Relaxed crystal structures

Cd5(BO3)3F (Cm), relaxed in r2SCAN:
{"group": "Cm", "cell": {"a": 8.039, "b": 15.887, "c": 3.432, "beta": 99.6}, "sites": [["Cd", "2a", 0, 0, 0], ["Cd", "4b", 0.1076, 0.3813, 0.2872], ["Cd", "4b", 0.2295, 0.1765, 0.6274], ["B", "2a", 0.3512, 0, 0.6774], ["B", "4b", 0.4105, 0.3031, 0.0453], ["O", "2a", 0.1793, 0, 0.5795], ["O", "4b", 0.0496, 0.1448, 0.0612], ["O", "4b", 0.2551, 0.3262, 0.839], ["O", "4b", 0.4214, 0.2273, 0.2397], ["O", "4b", 0.4373, 0.0753, 0.7256], ["F", "2a", 0.7948, 0, 0.3952]]}

CdB6O10 (C2), relaxed in r2SCAN:
{"group": "C2", "cell": {"a": 6.054, "b": 4.333, "c": 13.411, "beta": 95.52}, "sites": [["Cd", "2a", 0, 0, 0], ["B", "4c", 0.6784, 1.0142, 0.1666], ["B", "4c", 0.6861, 0.522, 0.2644], ["B", "4c", 0.738, 0.5176, 0.4518], ["O", "4c", 0.6929, 0.9159, 0.0733], ["O", "4c", 0.6667, 0.3347, 0.1811], ["O", "4c", 0.6728, 0.8337, 0.251], ["O", "4c", 0.7141, 0.3961, 0.3577], ["O", "4c", 0.742, 0.8302, 0.4657]]}

B2O3 (Cc), relaxed in r2SCAN:
{"group": "Cc", "cell": {"a": 6.02, "b": 6.266, "c": 6.152, "beta": 91.06}, "sites": [["B", "4a", 0.0205, 0.907, 0.3333], ["B", "4a", 0.3488, 0.733, 0.1641], ["O", "4a", -0.028, 0.7526, 0.4803], ["O", "4a", 0.8786, 0.0783, 0.3173], ["O", "4a", 0.1922, 0.8887, 0.1921]]}

B2O3 (Cc), relaxed in r2SCAN:
{"group": "Cc", "cell": {"a": 3.559, "b": 29.874, "c": 4.355, "beta": 113.9}, "sites": [["B", "4a", -0.0245, 0.0211, 0.1231], ["B", "4a", 0.033, 0.105, 0.127], ["B", "4a", 0.5475, 0.1468, 0.6205], ["B", "4a", 0.6536, 0.2292, 0.5642], ["O", "4a", -0.0196, 0.0156, 0.4368], ["O", "4a", -0.0523, 0.063, -0.0041], ["O", "4a", 0.33, 0.1107, 0.4449], ["O", "4a", 0.8372, 0.1413, 0.9406], ["O", "4a", 0.4758, 0.1881, 0.475], ["O", "4a", 0.9939, 0.2349, 0.8578]]}
